Relaxed structures from a DFT study of SiFI2 adsorbed on Si-terminated C54-TiSi2(111)

They can include metastable forms and reference structures, such as a clean host or a free molecule. Learned potentials proposed many of the starting structures, and made any amorphous part.

A slab (FI2Si49Ti24), relaxed in rev-vdW-DF2 with the first 30 atoms held:
76
Lattice="11.8869 0 0 -3.2621 11.4608 0 0 0 22.5" pbc="T T F"
Si 0.07 2.651 6
Si 6.014 2.651 6
Si 2.945 6.471 6
Si 8.889 6.471 6
Si -0.123 10.292 6
Si 5.82 10.292 6
Si 3.042 1.896 6.934
Si 8.986 1.896 6.934
Si -0.026 5.716 6.934
Si 5.917 5.716 6.934
Si 2.849 9.536 6.934
Si 8.792 9.536 6.934
Ti 5.072 0.384 7.256
Ti 11.016 0.384 7.256
Ti 2.004 4.204 7.256
Ti 7.947 4.204 7.256
Ti -1.065 8.024 7.256
Ti 4.879 8.024 7.256
Ti -0.968 3.448 8.19
Ti 4.975 3.448 8.19
Ti 1.907 7.269 8.19
Ti 7.85 7.269 8.19
Ti -1.162 11.089 8.19
Ti 4.782 11.089 8.19
Si 1.062 1.936 8.512
Si 7.005 1.936 8.512
Si 3.937 5.757 8.512
Si 9.88 5.757 8.512
Si 0.868 9.577 8.512
Si 6.812 9.577 8.512
Si -2.154 8.863 9.439
Si 3.993 1.211 9.457
Si 9.938 1.211 9.46
Si 0.929 5.03 9.459
Si 6.863 5.024 9.457
Si 3.807 8.854 9.456
Si 2.923 3.456 9.738
Si 8.859 3.45 9.732
Si -0.153 7.273 9.732
Si 5.801 7.275 9.736
Si 2.726 11.092 9.732
Si 8.672 11.102 9.733
Si -0.046 2.693 10.542
Si 5.884 2.695 10.542
Si 2.839 6.527 10.533
Si 8.771 6.528 10.521
Si 5.7 10.343 10.542
Si -0.259 10.347 10.55
Ti 1.99 1.187 11.122
Ti 7.935 1.184 11.127
Ti -1.082 4.988 11.108
Ti 4.867 5.005 11.141
Ti 1.801 8.827 11.123
Ti 7.744 8.826 11.139
Ti 4.918 0.441 11.895
Ti 10.883 0.44 11.903
Ti 1.866 4.269 11.903
Ti 7.8 4.265 11.903
Ti -1.194 8.074 11.943
Ti 4.731 8.095 11.892
Si 0.731 6.553 12.243
Si -2.27 10.402 12.249
Si 3.811 2.744 12.268
Si 9.756 2.743 12.255
Si 6.679 6.578 12.263
Si 3.617 10.394 12.265
Si 0.196 2.63 12.905
Si 6.145 2.602 12.904
Si 3.054 6.449 12.898
Si 8.992 6.423 12.864
Si 5.959 10.241 12.904
Si 0.093 10.162 12.958
Si -0.967 7.716 14.471
F -0.621 6.294 15.185
I 0.927 9.157 15.623
I 8.935 8.504 15.851

A slab (FI2Si49Ti24), relaxed in rev-vdW-DF2 with the first 30 atoms held:
76
Lattice="11.8869 0 0 -3.2621 11.4608 0 0 0 22.5" pbc="T T F"
Si 0.07 2.651 6
Si 6.014 2.651 6
Si 2.945 6.471 6
Si 8.889 6.471 6
Si -0.123 10.292 6
Si 5.82 10.292 6
Si 3.042 1.896 6.934
Si 8.986 1.896 6.934
Si -0.026 5.716 6.934
Si 5.917 5.716 6.934
Si 2.849 9.536 6.934
Si 8.792 9.536 6.934
Ti 5.072 0.384 7.256
Ti 11.016 0.384 7.256
Ti 2.004 4.204 7.256
Ti 7.947 4.204 7.256
Ti -1.065 8.024 7.256
Ti 4.879 8.024 7.256
Ti -0.968 3.448 8.19
Ti 4.975 3.448 8.19
Ti 1.907 7.269 8.19
Ti 7.85 7.269 8.19
Ti -1.162 11.089 8.19
Ti 4.782 11.089 8.19
Si 1.062 1.936 8.512
Si 7.005 1.936 8.512
Si 3.937 5.757 8.512
Si 9.88 5.757 8.512
Si 0.868 9.577 8.512
Si 6.812 9.577 8.512
Si 9.926 1.224 9.437
Si 4.001 1.211 9.457
Si 0.926 5.031 9.457
Si 6.869 5.03 9.458
Si 3.797 8.844 9.457
Si -2.137 8.851 9.458
Si 2.919 3.449 9.732
Si 8.864 3.464 9.729
Si -0.142 7.276 9.739
Si 5.79 7.271 9.728
Si 2.734 11.094 9.733
Si 8.667 11.091 9.734
Si 5.891 2.704 10.539
Si 2.814 6.515 10.543
Si 8.774 6.513 10.541
Si -0.23 10.343 10.53
Si 5.702 10.364 10.538
Si -0.065 2.703 10.551
Ti 1.995 1.182 11.123
Ti 7.932 1.197 11.128
Ti -1.077 5.006 11.121
Ti 4.866 5.004 11.126
Ti 1.804 8.828 11.146
Ti 7.737 8.811 11.102
Ti 4.941 0.448 11.894
Ti 10.875 0.434 11.935
Ti 1.849 4.256 11.896
Ti 7.816 4.261 11.903
Ti -1.2 8.089 11.902
Ti 4.732 8.073 11.901
Si 9.809 2.763 12.238
Si 6.694 6.561 12.244
Si 3.811 2.747 12.263
Si 0.744 6.563 12.268
Si -2.353 10.368 12.267
Si 3.655 10.4 12.254
Si 6.151 2.605 12.898
Si 3.077 6.415 12.905
Si 9.018 6.452 12.904
Si 5.992 10.162 12.889
Si -0.025 10.283 12.893
Si 0.289 2.512 12.954
Si 11.039 0.15 14.473
F 9.851 0.872 15.324
I 1.122 1.466 15.632
I 7.928 9.371 15.663

A slab (FI2Si49Ti24), relaxed in rev-vdW-DF2 with the first 30 atoms held:
76
Lattice="11.8869 0 0 -3.2621 11.4608 0 0 0 22.5" pbc="T T F"
Si 0.07 2.651 6
Si 6.014 2.651 6
Si 2.945 6.471 6
Si 8.889 6.471 6
Si -0.123 10.292 6
Si 5.82 10.292 6
Si 3.042 1.896 6.934
Si 8.986 1.896 6.934
Si -0.026 5.716 6.934
Si 5.917 5.716 6.934
Si 2.849 9.536 6.934
Si 8.792 9.536 6.934
Ti 5.072 0.384 7.256
Ti 11.016 0.384 7.256
Ti 2.004 4.204 7.256
Ti 7.947 4.204 7.256
Ti -1.065 8.024 7.256
Ti 4.879 8.024 7.256
Ti -0.968 3.448 8.19
Ti 4.975 3.448 8.19
Ti 1.907 7.269 8.19
Ti 7.85 7.269 8.19
Ti -1.162 11.089 8.19
Ti 4.782 11.089 8.19
Si 1.062 1.936 8.512
Si 7.005 1.936 8.512
Si 3.937 5.757 8.512
Si 9.88 5.757 8.512
Si 0.868 9.577 8.512
Si 6.812 9.577 8.512
Si 6.858 5.043 9.439
Si 3.988 1.204 9.457
Si 9.941 1.21 9.459
Si 0.932 5.034 9.456
Si -2.144 8.852 9.457
Si 3.801 8.852 9.46
Si 2.926 3.455 9.736
Si 8.86 3.453 9.732
Si -0.149 7.272 9.732
Si 5.797 7.282 9.733
Si 2.722 11.091 9.732
Si 8.673 11.097 9.738
Si -0.036 2.707 10.533
Si 5.896 2.708 10.521
Si 2.825 6.523 10.543
Si -0.253 10.336 10.542
Si 5.704 10.334 10.542
Si 8.753 6.527 10.55
Ti 1.992 1.185 11.141
Ti 7.929 1.168 11.108
Ti -1.074 5.007 11.122
Ti 4.869 5.006 11.138
Ti 1.798 8.825 11.127
Ti 7.739 8.827 11.122
Ti 4.925 0.444 11.903
Ti 10.877 0.449 11.903
Ti 1.856 4.275 11.892
Ti 7.818 4.253 11.942
Ti -1.219 8.082 11.895
Ti 4.746 8.081 11.903
Si 9.742 2.732 12.244
Si 6.742 6.581 12.249
Si 3.804 2.758 12.263
Si 0.743 6.574 12.265
Si -2.326 10.385 12.268
Si 3.619 10.384 12.255
Si 0.179 2.628 12.898
Si 6.117 2.603 12.863
Si 3.085 6.42 12.904
Si 0.008 10.242 12.903
Si 5.946 10.27 12.905
Si 9.105 6.342 12.958
Si 8.037 3.897 14.471
F 8.372 2.473 15.186
I 9.934 5.332 15.624
I 6.051 4.698 15.842

A slab (FI2Si49Ti24), relaxed in rev-vdW-DF2 with the first 30 atoms held:
76
Lattice="11.8869 0 0 -3.2621 11.4608 0 0 0 22.5" pbc="T T F"
Si 0.07 2.651 6
Si 6.014 2.651 6
Si 2.945 6.471 6
Si 8.889 6.471 6
Si -0.123 10.292 6
Si 5.82 10.292 6
Si 3.042 1.896 6.934
Si 8.986 1.896 6.934
Si -0.026 5.716 6.934
Si 5.917 5.716 6.934
Si 2.849 9.536 6.934
Si 8.792 9.536 6.934
Ti 5.072 0.384 7.256
Ti 11.016 0.384 7.256
Ti 2.004 4.204 7.256
Ti 7.947 4.204 7.256
Ti -1.065 8.024 7.256
Ti 4.879 8.024 7.256
Ti -0.968 3.448 8.19
Ti 4.975 3.448 8.19
Ti 1.907 7.269 8.19
Ti 7.85 7.269 8.19
Ti -1.162 11.089 8.19
Ti 4.782 11.089 8.19
Si 1.062 1.936 8.512
Si 7.005 1.936 8.512
Si 3.937 5.757 8.512
Si 9.88 5.757 8.512
Si 0.868 9.577 8.512
Si 6.812 9.577 8.512
Si 3.789 8.863 9.439
Si 3.995 1.211 9.46
Si 9.936 1.211 9.457
Si 0.92 5.024 9.457
Si 6.873 5.03 9.459
Si -2.136 8.854 9.456
Si 2.915 3.45 9.732
Si 8.867 3.456 9.738
Si -0.142 7.276 9.737
Si 5.791 7.274 9.732
Si 2.729 11.102 9.733
Si 8.67 11.093 9.732
Si -0.06 2.695 10.542
Si 5.897 2.693 10.542
Si 2.827 6.528 10.521
Si 8.783 6.527 10.533
Si -0.244 10.343 10.542
Si 5.685 10.347 10.55
Ti 1.992 1.185 11.127
Ti 7.933 1.187 11.122
Ti -1.076 5.005 11.141
Ti 4.861 4.989 11.108
Ti 1.801 8.826 11.138
Ti 7.744 8.827 11.122
Ti 4.939 0.441 11.903
Ti 10.862 0.442 11.895
Ti 1.857 4.265 11.903
Ti 7.809 4.269 11.903
Ti -1.212 8.096 11.892
Ti 4.749 8.074 11.943
Si 6.674 6.553 12.243
Si 3.671 10.402 12.249
Si 3.812 2.744 12.255
Si 9.754 2.744 12.268
Si 0.735 6.578 12.263
Si -2.326 10.394 12.266
Si 0.201 2.603 12.903
Si 6.139 2.631 12.905
Si 3.048 6.425 12.864
Si 8.997 6.449 12.898
Si 0.015 10.241 12.904
Si 6.035 10.165 12.956
Si 4.979 7.714 14.473
F 5.305 6.284 15.181
I 6.879 9.132 15.626
I 2.993 8.515 15.844

A slab (FI2Si49Ti24), relaxed in rev-vdW-DF2 with the first 30 atoms held:
76
Lattice="11.8869 0 0 -3.2621 11.4608 0 0 0 22.5" pbc="T T F"
Si 0.07 2.651 6
Si 6.014 2.651 6
Si 2.945 6.471 6
Si 8.889 6.471 6
Si -0.123 10.292 6
Si 5.82 10.292 6
Si 3.042 1.896 6.934
Si 8.986 1.896 6.934
Si -0.026 5.716 6.934
Si 5.917 5.716 6.934
Si 2.849 9.536 6.934
Si 8.792 9.536 6.934
Ti 5.072 0.384 7.256
Ti 11.016 0.384 7.256
Ti 2.004 4.204 7.256
Ti 7.947 4.204 7.256
Ti -1.065 8.024 7.256
Ti 4.879 8.024 7.256
Ti -0.968 3.448 8.19
Ti 4.975 3.448 8.19
Ti 1.907 7.269 8.19
Ti 7.85 7.269 8.19
Ti -1.162 11.089 8.19
Ti 4.782 11.089 8.19
Si 1.062 1.936 8.512
Si 7.005 1.936 8.512
Si 3.937 5.757 8.512
Si 9.88 5.757 8.512
Si 0.868 9.577 8.512
Si 6.812 9.577 8.512
Si 3.792 8.863 9.445
Si 3.991 1.212 9.456
Si 9.935 1.214 9.464
Si 0.922 5.03 9.457
Si 6.865 5.039 9.472
Si -2.142 8.853 9.463
Si 2.919 3.46 9.737
Si 8.856 3.466 9.743
Si -0.141 7.277 9.728
Si 5.771 7.284 9.736
Si 2.722 11.097 9.728
Si 8.67 11.099 9.741
Si -0.036 2.713 10.544
Si 5.888 2.709 10.502
Si 2.827 6.524 10.539
Si 8.781 6.523 10.468
Si -0.242 10.344 10.543
Si 5.691 10.339 10.544
Ti 1.99 1.182 11.132
Ti 7.922 1.19 11.137
Ti -1.081 5.013 11.141
Ti 4.87 5.002 11.142
Ti 1.799 8.827 11.113
Ti 7.73 8.804 11.173
Ti 4.911 0.446 11.89
Ti 10.88 0.438 11.904
Ti 1.846 4.276 11.896
Ti -1.166 8.127 11.874
Ti 4.699 8.108 11.88
Ti 7.826 4.263 11.99
Si 9.78 2.73 12.203
Si 3.781 2.755 12.269
Si 0.739 6.577 12.271
Si -2.332 10.383 12.268
Si 3.611 10.4 12.258
Si 6.585 6.545 12.508
Si 6.098 2.589 12.835
Si 8.997 6.539 12.778
Si 0.213 2.589 12.911
Si 3.075 6.424 12.901
Si 5.956 10.242 12.906
Si 0.012 10.264 12.91
Si 6.537 6.353 14.856
I 8.069 4.254 15.15
F 5.173 5.876 15.576
I 7.443 8.199 16.244
